Relaxed structures from a DFT study of gaseous IrCp(OH2); name: aqua(cyclopentadienyl)iridium

They can include metastable forms and fragments. An ion may have rearranged or come apart. Learned potentials proposed many of the starting structures.

The neutral form of IrCp(OH2) (5 C, 7 H, 1 Ir and 1 O atoms, triplet), relaxed in ωB97X-D3(BJ):
14
pbc="F F F"
Ir -0.873 -0.403 0.106
C 0.7 -0.252 1.554
C 0.558 1.082 1.036
C 0.879 1.047 -0.355
C 1.247 -0.286 -0.71
C 1.126 -1.102 0.468
H 0.591 -0.551 2.595
H 0.271 1.965 1.606
H 0.848 1.9 -1.033
H 1.578 -0.623 -1.691
H 1.391 -2.156 0.547
O -2.706 -0.032 -1.035
H -3.158 -0.875 -1.175
H -2.451 0.286 -1.911

The cation of IrCp(OH2) (5 C, 7 H, 1 Ir and 1 O atoms, charge +1, doublet), relaxed in ωB97X-D3(BJ):
14
pbc="F F F"
Ir -0.745 -0.446 -0.006
C 0.69 -0.242 1.538
C 0.568 1.099 0.98
C 0.908 1.036 -0.377
C 1.227 -0.355 -0.684
C 1.213 -1.114 0.539
H 0.485 -0.512 2.575
H 0.208 1.976 1.519
H 0.881 1.856 -1.095
H 1.534 -0.731 -1.661
H 1.476 -2.165 0.658
O -2.547 -0.162 -1.065
H -3.129 -0.88 -1.356
H -2.769 0.639 -1.562

The anion of IrCp(OH2) (5 C, 7 H, 1 Ir and 1 O atoms, charge -1, quartet), relaxed in ωB97X-D3(BJ):
14
pbc="F F F"
Ir -1.042 0.135 0.85
C 0.888 1.305 0.705
C 0.638 0.689 -0.564
C 0.65 -0.735 -0.376
C 0.908 -0.998 1.009
C 1.053 0.263 1.678
H 0.968 2.376 0.893
H 0.489 1.206 -1.512
H 0.523 -1.484 -1.159
H 1.007 -1.982 1.467
H 1.277 0.404 2.735
O -2.34 -0.523 -2.287
H -3.208 -0.235 -1.977
H -1.81 -0.42 -1.461

The neutral form of Ir(OH2) (2 H, 1 Ir and 1 O atoms, quartet), relaxed in ωB97X-D3(BJ):
4
pbc="F F F"
Ir -0.817 1.761 -0.286
O 0.223 -0.4 -0.238
H -0.403 -0.997 0.188
H 0.997 -0.364 0.336

The cation of Ir(OH2) (2 H, 1 Ir and 1 O atoms, charge +1, triplet), relaxed in ωB97X-D3(BJ):
4
pbc="F F F"
Ir -1.72 0.46 0.307
O 0.273 0.068 -0.149
H 0.95 0.173 0.534
H 0.497 -0.701 -0.691

The anion of Ir(OH2) (2 H, 1 Ir and 1 O atoms, charge -1, triplet), relaxed in ωB97X-D3(BJ):
4
pbc="F F F"
Ir -1.152 1.942 -0.129
O 0.397 -1.062 -0.003
H -0.333 -0.421 -0.157
H 1.088 -0.459 0.29
